Relaxed structures from a DFT study of the gas-phase reaction Al(CH3CH(CH3)O)(CH3)2 + cyclo[OSiH2OSiH2] → Al(OSiH2OSiH2OCH(CH3)2)(CH3)2; second reactant: a molecular model of a siloxane ring of two Si, surface modeled: silica

They can include metastable forms and fragments. Learned potentials proposed many of the starting structures.

A free molecule (1 Al, 5 C, 17 H, 3 O and 2 Si atoms, singlet), relaxed in ωB97X-D3(BJ):
28
pbc="F F F"
Al 0.419 -0.751 1.304
C 0.75 0.832 2.414
H -0.165 1.438 2.542
H 1.076 0.539 3.428
H 1.534 1.5 2.017
C 1.894 -1.862 0.646
H 2.324 -2.469 1.462
H 2.729 -1.28 0.217
H 1.555 -2.573 -0.128
C 0.132 2.334 -1.076
H -0.097 2.669 -0.054
H 0.898 3.002 -1.498
H -0.776 2.422 -1.692
C 0.654 0.908 -1.056
H 1.56 0.867 -0.434
C 0.973 0.327 -2.424
H 1.769 0.919 -2.901
H 0.095 0.353 -3.09
H 1.322 -0.711 -2.33
O -0.302 0.046 -0.357
Si -1.753 -0.501 -1.039
H -2.184 0.504 -2.032
H -1.468 -1.803 -1.679
O -2.846 -0.621 0.144
Si -2.591 -1.371 1.618
H -3.104 -0.438 2.652
H -3.38 -2.627 1.624
O -1.018 -1.655 1.727

The reactants' complex (1 Al, 5 C, 17 H, 3 O and 2 Si atoms, singlet), relaxed in ωB97X-D3(BJ):
28
pbc="F F F"
Al 1.243 0.349 1.033
C 2.908 -0.416 0.372
H 2.993 -1.49 0.614
H 2.998 -0.31 -0.722
H 3.786 0.081 0.82
C 0.615 0.228 2.877
H -0.333 0.773 3.028
H 0.444 -0.819 3.184
H 1.349 0.647 3.587
C -0.274 -2.305 -0.109
H 0.649 -2.36 -0.705
H -0.009 -2.345 0.961
H -0.887 -3.19 -0.336
C -1.052 -1.04 -0.426
H -1.292 -0.992 -1.497
C -2.318 -0.874 0.396
H -2.828 0.063 0.13
H -3.008 -1.708 0.197
H -2.082 -0.862 1.472
O -0.169 0.086 -0.163
O 0.66 2.375 -1.854
Si -0.356 1.721 -0.683
H -1.157 2.543 0.243
H 0.979 1.906 0.408
O -1.483 1.411 -1.96
Si -0.455 2.081 -3.063
H -0.963 3.312 -3.712
H 0.041 1.134 -4.092
